Relaxed structures: amorphous SiO2/HfO2 with an oxide layer of 50% Mg and 50% Ta

Each slab has the added oxide between SiO2 below and HfO2 above. Learned potentials melted, quenched and relaxed it. DFT then relaxed only its middle, for up to 12 steps.

A slab (Hf24Mg4O110Si24Ta4), relaxed in r2SCAN:
166
Lattice="10.5 0 0 0 10.5 0 0 0 29" pbc="T T F"
O 3.78 10.468 5.202
O 1.109 0.936 5.281
O 9.047 0.356 5.492
O 6.567 9.819 5.461
O 8.426 7.992 5.619
Si 2.573 0.771 5.962
Si 8.095 9.594 5.993
Si 10.237 1.318 6.116
O 10.096 2.97 6.126
O 6.473 6.124 6.118
Si 5.128 10.182 6.126
O 3.135 2.263 6.3
O 8.878 5.301 6.365
Si 7.968 6.648 6.475
O 5.051 3.951 6.645
O 5.435 1.147 6.808
O 4.681 8.892 7.011
Si 4.541 2.48 7.096
Si 9.962 4.317 7.088
Si 5.628 5.337 7.269
O 0.673 5.413 7.368
O 2.347 10.496 7.397
O 8.275 9.634 7.606
O 10.433 0.871 7.671
O 2.32 7.533 7.786
O 4.578 6.407 7.876
O 7.896 7.128 8.044
Si 3.906 7.888 8.025
O 10.276 7.886 8.249
Si 0.96 6.769 8.262
Si 1.273 0.52 8.502
O 9.624 3.639 8.535
O 6.603 4.826 8.467
Si 8.754 8.41 8.558
O 4.354 2.448 8.703
O 1.909 1.852 9.179
O 4.192 8.198 9.649
O 1.101 9.891 9.595
O 0.677 5.95 9.678
Si 10.046 4.729 9.762
Si 3.371 1.938 9.902
Si 7.063 5.048 10.005
O 8.395 8.935 10.034
O 8.638 5.441 10.173
O 6.212 6.374 10.513
Mg 2.66 9.545 10.531
O 3.885 0.549 10.567
O 6.926 3.636 10.845
O 7.439 0.927 10.915
O 0.133 3.752 10.864
Si 5.273 7.639 10.859
O 3.192 2.945 11.146
Si 7.59 9.806 11.137
O 6.097 9.032 11.258
Si 7.396 2.361 11.782
O 4.323 7.146 12.072
Si 10.376 3.43 12.395
O 2.918 9.218 12.394
Mg 4.406 0.128 12.517
O 8.894 2.73 12.497
O 8.402 9.667 12.518
O 1.651 6.897 12.588
Si 2.761 2.85 12.724
O 1.118 2.558 12.9
Si 3.029 7.711 12.903
O 6.507 2.14 13.086
O 10.394 4.891 13.212
O 9.698 7.545 13.341
O 3.171 4.22 13.357
O 3.475 1.563 13.47
Si 0.372 6.456 13.452
Si 8.564 8.647 13.762
O 7.108 8.083 14.105
O 5.679 6.016 14.416
O 4.782 9.869 14.411
Mg 4.645 4.284 14.506
O 3.314 7.557 14.523
Mg 7.72 2.341 14.636
O 8.488 5.544 14.879
O 0.847 6.299 15.042
O 9.017 9.508 15.071
Hf 5.445 8.108 15.196
O 9.607 2.719 15.339
Si 6.955 5.582 15.323
O 1.688 0.478 15.379
Hf 3.622 0.74 15.458
O 6.656 3.966 15.577
Hf 10.09 4.616 15.651
O 3.375 5.045 15.835
O 4.34 2.686 15.925
O 6.835 1.4 16.204
Ta 2.484 6.691 16.2
O 1.365 3.561 16.313
Hf 0.63 1.675 16.472
O 6.704 6.562 16.597
O 6.532 9.22 16.611
O 4.148 7.357 16.934
Ta 8.36 9.718 16.866
O 9.414 0.789 17.134
O 4.006 9.973 17.07
Ta 6.25 2.826 17.264
Ta 3.152 3.665 17.264
O 1.626 7.974 17.316
O 2.686 1.71 17.446
O 9.664 5.054 17.456
O 9.305 8.433 17.742
O 4.978 4.431 17.8
O 2.211 5.437 17.852
O 7.783 3.074 18.32
Hf 5.615 10.312 18.302
O 5.212 1.823 18.449
Hf 5.641 6.406 18.352
O 7.574 0.098 18.59
O 0.556 1.754 18.591
Hf 3.276 8.584 18.663
O 5.357 8.383 18.875
O 1.721 9.907 19.026
Hf 9.128 1.44 19.145
Hf 8.878 4.983 19.228
Hf 0.224 8.454 19.226
O 2.812 3.421 19.341
O 7.179 5.858 19.304
Hf 2.357 1.287 19.447
O 1.932 7.364 19.687
O 4.138 6.305 19.786
O 4.043 10.359 19.761
Hf 2.317 5.436 19.857
O 9.925 6.612 19.867
O 9.797 10.177 19.919
O 9.63 3.264 19.986
O 0.731 1.469 21.518
O 5.984 1.469 21.524
O 0.734 4.965 21.516
O 5.983 4.971 21.524
O 0.733 8.466 21.518
O 5.987 8.466 21.522
O 3.459 1.472 21.72
O 8.704 1.47 21.712
O 3.457 4.973 21.718
O 8.707 4.973 21.711
O 3.456 8.474 21.72
O 8.708 8.47 21.712
Hf 4.573 3.224 22.009
Hf 9.821 3.221 21.998
Hf 4.571 6.724 22.01
Hf 9.823 6.721 21.999
Hf 4.572 10.222 22.011
Hf 9.821 10.222 22
Hf 1.985 1.471 23.104
Hf 7.238 1.469 23.106
Hf 1.984 4.969 23.104
Hf 7.24 4.971 23.105
Hf 1.983 8.47 23.105
Hf 7.24 8.468 23.106
O 0.691 3.221 23.472
O 3.133 3.221 23.532
O 5.945 3.223 23.481
O 8.386 3.221 23.524
O 0.691 6.721 23.473
O 3.131 6.721 23.533
O 5.944 6.726 23.48
O 8.388 6.719 23.529
O 0.692 10.22 23.473
O 3.132 10.222 23.535
O 5.946 10.22 23.48
O 8.387 10.22 23.527

A slab (Hf24Mg4O110Si24Ta4), relaxed in r2SCAN:
166
Lattice="10.5 0 0 0 10.5 0 0 0 29" pbc="T T F"
O 0.8 4.905 5.327
O 2.121 7.28 5.311
O 3.674 9.359 5.616
O 4.831 1.484 5.72
O 0.813 2.128 5.672
O 10.127 7.461 5.682
O 3.021 3.514 5.787
Si 0.868 6.426 5.894
O 6.137 9.443 5.951
Si 1.425 3.586 6.075
O 0.05 10.174 6.085
Si 4.831 10.38 6.194
Si 3.241 7.932 6.282
Si 4.372 2.923 6.476
O 5.405 4.219 6.46
O 4.287 6.705 6.467
Si 9.913 8.779 6.635
O 6.742 6.724 6.703
Si 0.687 0.964 6.822
Si 6.857 8.357 6.947
O 8.355 8.876 6.865
Si 5.452 5.758 7.074
O 1.055 6.288 7.513
O 2.126 0.716 7.564
O 1.073 3.748 7.65
O 2.691 8.242 7.8
O 4.603 10.493 7.787
O 10.264 1.556 8.046
O 4.023 2.496 8.019
O 0.096 8.623 8.098
Si 3.498 0.993 8.417
Si 1.317 7.613 8.403
O 6.269 8.581 8.433
O 5.309 5.519 8.68
Si 0.381 2.865 8.805
O 9.59 3.653 9.376
O 1.403 2.623 10.026
O 1.541 7.413 9.992
Si 5.985 9.038 9.97
O 3.489 1.103 10.063
Mg 6.12 6.028 10.183
O 4.427 9.091 10.314
O 6.726 10.362 10.369
Si 9.243 4.647 10.563
O 10.312 5.838 10.625
O 7.727 5.135 10.676
O 2.928 5.574 10.879
Si 2.568 2.132 10.998
O 6.528 7.734 11.029
Mg 5.412 0.991 11.087
Mg 2.875 8.389 11.063
O 6.503 2.602 11.318
Si 1.347 6.052 11.264
O 3.601 3.182 11.647
O 5.378 5.055 11.829
O 9.139 3.725 11.992
Si 3.762 4.765 12.006
O 2.026 1.281 12.217
O 1.107 4.596 12.247
Ta 6.974 3.959 12.299
O 1.695 7.126 12.457
Si 6.4 7.781 12.692
O 2.739 9.331 12.8
O 5.327 0.919 13.048
O 4.824 7.635 13.05
Si 10.331 4.189 13.119
O 6.965 9.194 13.147
Si 1.915 0.109 13.303
O 7.383 6.688 13.433
O 3.389 5.306 13.503
Si 6.615 0.168 13.659
O 8.024 0.927 13.696
O 9.611 5.486 13.692
O 0.396 10.496 13.736
Hf 3.049 7.5 13.894
O 0.026 2.93 14.069
O 6.6 3.543 14.068
Si 8.562 6.334 14.594
O 2.781 0.447 14.739
Hf 9.635 1.319 14.761
Mg 4.52 1.631 14.83
O 3.262 3.113 15.122
O 5.939 10.441 15.17
O 9.441 7.467 15.342
O 1.271 5.685 15.425
O 1.806 8.625 15.394
Ta 2.952 4.853 15.529
O 3.909 6.564 15.565
O 7.898 5.349 15.652
Si 1.946 10.165 15.926
O 8.505 2.319 16.011
Hf 7.066 3.653 16.216
O 0.606 0.58 16.263
O 5.725 8.126 16.546
Si 6.372 9.571 16.454
O 5.422 2.172 16.62
Hf 0.545 7.224 16.576
O 8.002 9.814 16.647
O 5.694 4.976 17.285
O 3.075 4.942 17.439
O 2.668 10.341 17.388
Hf 4.502 6.779 17.623
O 2.33 7.492 17.73
O 5.828 10.287 17.814
O 10.081 6.035 17.947
O 10.352 8.782 18.004
O 7.996 3.868 18.144
Hf 1.251 1.322 18.179
Ta 8.859 10.087 18.332
Ta 4.921 1.56 18.405
O 0.867 3.286 18.368
O 9.756 1.202 18.454
O 3.144 2.304 18.658
O 6.216 6.926 18.86
Hf 9.739 4.268 19.02
O 5.816 2.833 19.241
Hf 6.432 4.92 19.151
O 4.249 8.204 19.206
O 8.175 8.401 19.242
Hf 2.643 4.248 19.289
Hf 2.381 8.909 19.28
Hf 6.11 8.949 19.483
Hf 9.807 7.306 19.574
O 7.689 0.174 19.701
O 4.376 5.269 19.725
O 1.357 0.192 19.759
O 4.674 0.212 19.851
O 0.978 5.252 19.889
O 8.35 5.639 19.901
O 1.059 7.848 20.181
O 2.793 4.116 21.462
O 6.291 4.118 21.464
O 9.792 4.112 21.466
O 2.793 9.364 21.478
O 6.291 9.365 21.479
O 9.792 9.362 21.477
O 2.793 1.39 21.666
O 6.296 1.39 21.668
O 9.793 1.385 21.671
O 2.792 6.642 21.663
O 6.298 6.642 21.668
O 9.795 6.64 21.664
Hf 1.043 5.528 21.948
Hf 4.544 5.53 21.948
Hf 1.044 0.276 21.962
Hf 4.543 0.278 21.962
Hf 8.042 0.276 21.964
Hf 8.045 5.528 21.952
Hf 2.794 2.867 23.048
Hf 6.294 2.866 23.049
Hf 9.794 2.862 23.05
Hf 2.794 8.109 23.058
Hf 6.295 8.111 23.059
Hf 9.795 8.108 23.058
O 1.046 4.157 23.419
O 4.54 4.158 23.419
O 8.039 4.155 23.421
O 1.044 9.403 23.433
O 4.542 9.404 23.433
O 8.039 9.402 23.435
O 1.044 1.718 23.48
O 4.544 1.719 23.479
O 8.044 1.717 23.483
O 1.043 6.962 23.479
O 4.543 6.963 23.477
O 8.049 6.962 23.482

A slab (Hf24Mg4O110Si24Ta4), relaxed in r2SCAN:
166
Lattice="10.5 0 0 0 10.5 0 0 0 29" pbc="T T F"
O 8.537 1.519 5.255
O 7.627 9.33 5.291
O 7.318 6.586 5.357
O 8.149 4.062 5.529
O 9.685 7.836 5.487
O 0.241 3.421 5.597
O 1.026 5.926 5.761
Si 9.214 2.897 5.914
O 5.529 4.662 5.902
Si 8.112 7.9 5.921
Si 7.677 0.293 5.985
O 2.837 4.144 6.149
Si 7.079 5.138 6.091
Si 0.442 7.311 6.339
O 6.146 0.677 6.419
Si 1.261 4.443 6.399
O 1.574 8.473 6.605
Si 4.309 4.074 6.827
O 4.557 2.524 7.139
O 8.451 0.153 7.403
O 9.367 2.627 7.512
O 7.882 7.853 7.542
Si 5.653 1.527 7.738
O 7.405 5.312 7.683
O 10.353 6.924 7.79
O 3.285 7.091 7.903
O 0.984 4.418 8.018
Si 2.449 8.462 7.989
Si 8.473 1.536 8.272
O 7.002 2.208 8.341
O 4.376 4.827 8.262
O 3.362 9.729 8.337
Si 7.291 6.694 8.531
O 5.745 7.101 8.679
Si 4.351 6.326 8.838
O 4.985 0.985 9.101
Si 0.05 7.577 9.275
O 1.484 8.441 9.319
Si 3.654 0.196 9.6
Si 0.55 4.724 9.576
O 8.864 0.934 9.726
O 9.561 8.771 9.675
O 9.605 4.124 9.949
O 8.178 6.42 9.852
O 2.322 0.903 10.133
O 0.446 6.267 10.097
O 3.774 6.142 10.333
O 1.77 4.182 10.53
O 7.002 4.19 10.533
Si 9.068 10.041 10.556
Si 8.354 4.95 10.686
Mg 5.842 2.799 10.773
O 4.055 3.437 10.908
O 4.085 9.805 10.905
Si 3.254 4.798 11.077
Mg 1.904 9.416 11.272
O 7.796 9.531 11.375
Mg 2.353 2.346 11.456
O 10.345 10.421 11.534
O 5.945 1.185 11.783
O 8.808 5.188 12.223
O 1.128 7.967 12.326
Ta 4.748 0.169 12.616
O 3.046 5.147 12.622
O 7.549 7.275 12.775
Si 7.378 8.854 12.82
Si 10.329 0.882 12.875
O 3.487 1.619 12.915
O 1.024 1.945 12.931
O 8.829 1.441 13.072
O 5.82 9.184 13.135
O 2.747 9.704 13.129
Si 8.063 5.904 13.496
O 6.739 5.144 14.038
Ta 1.676 8.257 14.038
O 8.271 9.501 13.96
O 0.393 10.413 14.097
Si 2.933 5.156 14.232
Hf 2.425 0.813 14.478
Si 8.265 2.14 14.47
O 9.151 3.484 14.517
O 2.65 6.744 14.576
O 6.655 2.082 14.651
O 1.673 4.274 14.672
O 4.549 0.521 14.773
O 9.018 6.207 14.764
O 4.243 4.612 14.981
O 0.077 8.094 15.036
Hf 9.428 9.804 15.511
Hf 0.259 3.367 15.647
O 2.37 9.45 15.628
Si 5.743 1.163 15.715
O 8.902 1.302 15.718
Ta 5.912 5.124 15.824
O 5.952 6.976 16.014
O 1.474 1.705 16.05
O 6.724 10.45 16.225
O 7.428 4.26 16.491
Ta 9.805 6.797 16.473
O 8.466 8.349 16.57
O 10.391 4.963 16.76
O 5.111 2.024 16.911
Hf 6.475 8.585 17.062
O 0.69 7.653 17.421
O 10.104 10.369 17.36
Hf 2.55 8.617 17.474
O 10.067 2.654 17.628
O 4.607 9.274 17.633
O 5.15 4.81 17.677
O 3.207 6.806 17.82
O 8.577 6.226 17.863
Hf 8.675 4.071 18.05
Hf 1.069 1.346 18.135
Hf 8.436 0.856 18.203
O 2.598 2.555 18.395
O 7.504 2.519 18.547
Hf 4.478 2.914 18.679
O 1.848 10.032 18.722
O 6.343 7.333 18.814
O 7.063 9.945 18.775
Hf 4.519 6.281 19.102
Hf 5.2 9.847 19.55
O 9.823 0.88 19.644
Hf 8.042 6.678 19.736
Mg 0.139 9.507 19.67
O 4.528 1.16 19.805
O 8.73 4.789 19.923
O 4.163 4.522 19.955
O 9.303 8.099 19.978
O 4.143 8.174 20.006
O 0.355 2.855 21.644
O 5.602 2.859 21.623
O 0.353 6.359 21.646
O 5.6 6.364 21.625
O 0.354 9.861 21.645
O 5.6 9.87 21.621
O 3.073 2.862 21.827
O 8.327 2.856 21.831
O 3.071 6.363 21.823
O 8.328 6.36 21.834
O 3.071 9.863 21.825
O 8.327 9.859 21.829
Hf 4.19 1.113 22.106
Hf 9.445 1.108 22.126
Hf 4.189 4.613 22.107
Hf 9.442 4.608 22.128
Hf 4.188 8.114 22.104
Hf 9.443 8.111 22.128
Hf 1.609 2.859 23.226
Hf 6.85 2.858 23.212
Hf 1.609 6.361 23.226
Hf 6.85 6.361 23.213
Hf 1.609 9.861 23.226
Hf 6.851 9.861 23.21
O 0.314 1.112 23.603
O 2.758 1.109 23.643
O 5.558 1.117 23.582
O 8 1.107 23.645
O 0.312 4.61 23.602
O 2.757 4.612 23.641
O 5.557 4.615 23.58
O 7.996 4.608 23.644
O 0.314 8.112 23.603
O 2.758 8.111 23.642
O 5.558 8.12 23.575
O 7.998 8.111 23.646

A slab (Hf24Mg4O110Si24Ta4), relaxed in r2SCAN:
166
Lattice="10.5 0 0 0 10.5 0 0 0 29" pbc="T T F"
O 0.289 7.352 5.322
O 8.168 8.371 5.321
O 7.539 0.433 5.481
O 8.546 5.795 5.53
O 2.95 8.216 5.527
O 5.524 9.154 5.452
O 7.878 3.098 5.856
Si 9.219 7.242 5.855
Si 7.068 9.426 5.923
O 3.415 0.221 6.183
O 9.895 1.526 6.25
O 10.325 4.081 6.228
Si 1.636 7.568 6.249
Si 4.06 9.236 6.182
Si 8.732 4.411 6.349
Si 8.265 1.59 6.358
O 1.94 2.366 6.376
Si 0.412 2.685 6.792
O 2.099 6.208 7.022
Si 2.875 1.327 7.227
O 1.203 8.597 7.439
O 9.375 7.399 7.473
O 7.112 9.356 7.555
O 4.313 8.902 7.733
O 7.849 1.303 7.937
O 4.19 2.051 7.873
O 8.316 4.594 7.893
Si 10.303 8.498 8.236
O 9.588 9.929 8.186
O 1.874 0.763 8.417
O 0.317 2.795 8.421
O 5.764 4.244 8.422
O 3.12 4.274 8.447
Si 2.657 5.803 8.496
Si 8.041 10.284 8.522
Si 4.426 3.384 8.775
O 3.954 6.67 8.952
Si 7.273 4.527 9.123
Si 4.218 8.378 9.257
Si 0.963 1.687 9.441
O 10.316 7.579 9.616
O 7.785 5.901 9.847
O 5.527 8.83 10.066
O 2.942 8.93 10.054
O 7.802 10.043 10.057
O 7.265 3.265 10.175
O 4.599 3.026 10.327
O 10.498 0.773 10.408
O 1.902 2.558 10.43
Si 9.096 6.745 10.501
O 5.967 0.942 10.92
Si 6.017 2.538 10.976
Si 6.465 9.867 10.98
O 9.953 5.618 11.322
O 8.495 7.839 11.425
O 3.225 0.643 11.629
Si 2.848 9.516 11.617
Si 2.377 2 11.892
O 1.231 9.45 11.896
Si 0.26 0.226 11.965
O 6.049 3.18 12.467
O 6.653 9.377 12.463
O 3.757 8.704 12.579
O 1.015 1.488 12.652
O 2.964 3.227 12.766
Si 9.866 5.32 12.923
O 9.546 10.332 12.989
O 0.638 4.371 13.237
O 8.567 4.357 13.231
Mg 8.306 8.119 13.265
O 7.448 1.218 13.472
Mg 5.324 8.599 13.652
Ta 7.346 3.064 13.821
Si 2.03 3.949 13.913
O 9.714 6.599 13.882
Si 8.732 0.562 14.22
O 6.883 7.5 14.376
O 2.646 5.299 14.549
O 9.341 1.984 14.817
O 1.873 2.793 15.04
O 4.411 7.59 15.077
O 6.382 3.183 15.33
O 8.324 9.998 15.335
O 1.038 0.394 15.849
Mg 9.84 6.104 15.821
Ta 3.04 6.649 15.837
O 1.348 7.59 15.826
O 4.676 10.492 15.845
Hf 6.261 6.764 16.046
Ta 0.41 2.173 16.097
Mg 5.367 1.818 16.224
O 7.932 5.586 16.292
O 0.104 4.215 16.353
O 4.647 5.443 16.382
Hf 1.34 9.28 17.014
O 6.309 8.53 17.215
O 3.321 8.322 17.277
O 9.875 8.779 17.37
Hf 8.216 9.972 17.414
O 9.547 0.982 17.461
Ta 4.628 9.89 17.58
O 6.345 0.559 17.739
O 2.603 5.989 17.708
O 4.594 2.654 17.803
O 2.901 0.198 17.922
O 1.123 2.514 17.858
O 9.939 6.175 17.856
O 7.975 2.878 18.114
O 6.313 6.143 18.088
Hf 8.053 4.869 18.237
Hf 0.962 4.679 18.253
Hf 4.534 4.682 18.294
O 1.246 8.644 19.012
O 2.763 3.894 19.115
Hf 2.815 1.87 19.228
O 9.876 3.999 19.245
Hf 9.91 7.611 19.24
O 8.106 8.769 19.158
Hf 9.752 2.01 19.257
Hf 6.372 2.077 19.259
O 6.184 4.053 19.268
Hf 2.894 7.458 19.315
Hf 6.418 7.645 19.367
O 4.677 8.731 19.35
O 4.607 1.042 19.828
O 8.081 0.999 19.846
O 1.128 6.219 19.821
O 4.446 6.157 19.811
O 8.167 6.27 19.826
O 1.036 1.085 19.872
O 2.844 2.192 21.473
O 6.34 2.189 21.472
O 9.844 2.187 21.472
O 2.837 7.44 21.468
O 6.343 7.438 21.47
O 9.846 7.437 21.47
O 2.842 4.914 21.663
O 6.344 4.912 21.663
O 9.843 4.909 21.659
O 2.844 10.166 21.664
O 6.343 10.162 21.662
O 9.843 10.162 21.661
Hf 1.094 0.782 21.955
Hf 4.594 0.783 21.956
Hf 8.094 0.78 21.954
Hf 1.092 6.032 21.952
Hf 4.593 6.03 21.951
Hf 8.095 6.029 21.952
Hf 2.842 3.446 23.056
Hf 6.343 3.444 23.055
Hf 9.843 3.445 23.054
Hf 2.841 8.694 23.052
Hf 6.342 8.695 23.052
Hf 9.843 8.694 23.053
O 1.093 2.154 23.427
O 4.594 2.155 23.428
O 8.092 2.153 23.424
O 1.092 7.403 23.426
O 4.589 7.405 23.419
O 8.095 7.403 23.422
O 1.091 4.596 23.481
O 4.592 4.596 23.481
O 8.094 4.595 23.482
O 1.092 9.845 23.482
O 4.593 9.845 23.481
O 8.092 9.844 23.481

A slab (Hf24Mg4O110Si24Ta4), relaxed in r2SCAN:
166
Lattice="10.5 0 0 0 10.5 0 0 0 29" pbc="T T F"
O 8.62 4.161 5.242
O 5.714 4.137 5.434
O 0.747 5.16 5.4
O 2.702 7.331 5.527
O 5.277 7.773 5.714
O 3.892 2.138 5.862
Si 7.195 4.681 5.912
O 7.341 6.293 5.851
O 3.81 9.864 6.039
Si 10.064 4.243 6.061
Si 2.022 5.938 6.117
O 3.202 4.806 6.15
Si 4.367 3.67 6.285
Si 3.845 8.242 6.282
O 0.061 2.708 6.411
O 7.486 8.92 6.5
Si 6.628 7.547 6.568
O 9.301 0.423 6.68
Si 3.911 0.792 6.82
Si 8.727 9.537 7.331
O 9.757 8.275 7.413
Si 9.943 1.676 7.535
O 7.202 4.192 7.45
O 9.688 4.899 7.513
O 1.394 6.51 7.499
O 2.667 0.768 7.831
O 5.21 1.019 7.816
O 4.679 3.568 7.874
O 3.847 7.892 7.886
O 6.277 7.185 8.135
Si 0.535 7.675 8.22
Si 8.517 4.153 8.37
O 8.979 2.593 8.487
O 1.433 8.998 8.464
O 0.371 0.977 8.666
Si 5.148 2.332 8.803
O 8.257 10.079 8.782
Si 1.675 0.043 8.868
Si 4.896 7.31 8.992
O 6.618 2.188 9.491
O 4.414 5.84 9.573
O 10.357 7.108 9.619
O 8.297 4.807 9.768
O 4.337 3.032 10.109
O 4.776 8.366 10.249
O 2.312 0.433 10.286
Si 8.89 9.927 10.355
Si 4.163 4.581 10.676
O 0.004 9.939 10.711
Si 7.082 1.884 11.014
O 8.162 0.649 11.085
Si 9.746 7.128 11.142
Si 8.772 4.328 11.239
O 8.624 8.445 11.156
O 2.68 4.59 11.35
Si 1.454 10.201 11.454
O 10.212 3.786 11.577
O 2.338 8.845 11.598
O 7.685 3.219 11.707
Si 3.945 8.555 11.654
O 5.781 1.381 11.789
O 8.782 5.897 11.828
O 5.236 4.947 11.872
O 0.441 6.998 12.179
Mg 1.414 3.287 12.273
O 3.889 7.1 12.392
Mg 2.124 6.085 12.531
O 4.628 9.694 12.537
O 1.363 0.694 12.7
Si 5.21 6.17 12.979
O 6.503 7.074 13.023
Si 5.443 0.497 13.088
Mg 7.528 8.678 13.163
Mg 9.957 5.49 13.519
O 1.232 4.658 13.744
O 9.438 10.338 13.844
O 6.79 10.437 13.755
O 4.573 1.417 14.077
O 4.575 5.738 14.385
Ta 0.56 0.311 14.554
O 9.863 7.071 14.647
O 0.972 2.217 14.837
O 1.448 9.154 14.859
O 8.62 4.826 15.004
O 7.712 8.528 15.164
O 8.419 2.084 15.313
O 6.246 3.487 15.421
Hf 8.028 0.146 15.531
O 3.393 3.575 15.452
Ta 1.594 3.923 15.612
Si 7.851 3.531 15.778
Ta 8.231 6.83 15.756
Ta 4.665 1.882 15.946
O 1.537 5.895 16.039
Hf 0.713 7.652 16.027
Hf 4.975 5.04 16.222
O 10.151 0.081 16.253
O 6.113 0.718 16.37
O 3.287 0.771 16.439
O 6.682 6.076 16.363
O 9.302 7.379 17.187
O 4.78 3.199 17.439
O 1.125 3.491 17.37
O 8.093 3.711 17.379
O 4.364 6.157 17.65
O 8.091 10.036 17.583
O 1.296 8.661 17.754
O 4.716 8.939 17.984
Hf 2.994 10.108 18.199
Hf 10.077 10.449 18.302
Hf 6.233 10.383 18.441
O 1.434 0.851 18.673
O 4.367 0.854 18.953
O 9.578 1.661 18.989
O 6.734 1.651 19.173
Hf 4.707 7.284 19.236
Hf 1.051 2.802 19.292
Hf 8.161 3.135 19.283
O 6.643 6.684 19.291
Hf 4.838 2.777 19.428
Hf 8.34 7.612 19.515
O 10.012 6.59 19.632
Hf 1.284 7.508 19.59
O 2.875 6.462 19.703
O 2.925 3.462 19.795
O 9.888 9.185 19.825
O 9.986 3.925 19.91
O 6.392 4.008 19.921
O 2.803 9.101 19.912
O 6.717 9.204 19.908
O 1.206 2.69 21.542
O 4.705 2.695 21.54
O 8.213 2.689 21.542
O 1.21 7.939 21.55
O 4.708 7.943 21.547
O 8.217 7.938 21.551
O 1.208 5.217 21.743
O 4.709 5.221 21.735
O 8.21 5.218 21.739
O 1.205 10.467 21.745
O 4.707 10.469 21.739
O 8.21 10.465 21.744
Hf 2.959 4.107 22.023
Hf 6.458 4.108 22.023
Hf 9.959 4.104 22.028
Hf 2.956 9.355 22.032
Hf 6.457 9.356 22.032
Hf 9.959 9.353 22.036
Hf 1.206 1.444 23.13
Hf 4.706 1.445 23.124
Hf 8.207 1.442 23.128
Hf 1.209 6.69 23.134
Hf 4.71 6.691 23.13
Hf 8.212 6.689 23.133
O 2.956 2.74 23.498
O 6.455 2.738 23.494
O 9.957 2.738 23.503
O 2.958 7.987 23.506
O 6.46 7.987 23.503
O 9.962 7.985 23.513
O 2.957 0.299 23.554
O 6.455 0.298 23.552
O 9.956 0.296 23.558
O 2.962 5.544 23.552
O 6.459 5.545 23.551
O 9.958 5.543 23.556
